Relaxed crystal structures

Mo2Cr (Cmcm), relaxed in r2SCAN:
{"group": "Cmcm", "cell": {"a": 3.079, "b": 12.996, "c": 4.344}, "sites": [["Mo", "4c", 0, 0.081, 0.25], ["Mo", "4c", 0, 0.7492, 0.25], ["Cr", "4c", 0, 0.4191, 0.25]]}

Mo4Cr3 (I4/mmm), relaxed in r2SCAN:
{"group": "I4/mmm", "cell": {"a": 3.076, "c": 21.339}, "sites": [["Mo", "4e", 0, 0, 0.1438], ["Mo", "4e", 0, 0, 0.4288], ["Cr", "2a", 0, 0, 0], ["Cr", "4e", 0, 0, 0.285]]}

Mo4Cr3 (I4/mmm), no spin, relaxed in r2SCAN:
{"group": "I4/mmm", "cell": {"a": 3.031, "c": 21.19}, "sites": [["Mo", "4e", 0, 0, 0.1474], ["Mo", "4e", 0, 0, 0.4296], ["Cr", "2a", 0, 0, 0], ["Cr", "4e", 0, 0, 0.2832]]}

Mo3Cr13 (Amm2), relaxed in r2SCAN:
{"group": "Amm2", "cell": {"a": 6.009, "b": 8.47, "c": 8.477}, "sites": [["Mo", "2a", 0, 0, 0], ["Mo", "4c", 0.2507, 0, 0.2517], ["Cr", "2a", 0, 0, 0.5019], ["Cr", "2b", 0.5, 0, -0.0009], ["Cr", "2b", 0.5, 0, 0.5028], ["Cr", "4c", 0.2513, 0, 0.7496], ["Cr", "4d", 0, 0.2486, 0.7506], ["Cr", "4e", 0.5, 0.249, 0.751], ["Cr", "8f", 0.2512, 0.249, 0.5012]]}

Mo13Cr3 (Amm2), relaxed in r2SCAN:
{"group": "Amm2", "cell": {"a": 6.235, "b": 8.806, "c": 8.809}, "sites": [["Mo", "2a", 0, 0, -0.0013], ["Mo", "2a", 0, 0, 0.4971], ["Mo", "2b", 0.5, 0, 0], ["Mo", "4c", 0.2503, 0, 0.7483], ["Mo", "4d", 0, 0.2477, 0.2478], ["Mo", "4e", 0.5, 0.2487, 0.2485], ["Mo", "8f", 0.2501, 0.2496, 0.4984], ["Cr", "2b", 0.5, 0, 0.495], ["Cr", "4c", 0.2507, 0, 0.2485]]}

Mo4Cr (I4/m), relaxed in r2SCAN:
{"group": "I4/m", "cell": {"a": 6.946, "c": 3.112}, "sites": [["Mo", "8h", 0.2009, 0.3984, 0], ["Cr", "2a", 0, 0, 0]]}

Mo8Cr (I4/mmm), relaxed in r2SCAN:
{"group": "I4/mmm", "cell": {"a": 9.375, "c": 3.129}, "sites": [["Mo", "8h", 0.3348, 0.3348, 0], ["Mo", "8i", 0.3311, 0, 0], ["Cr", "2a", 0, 0, 0]]}
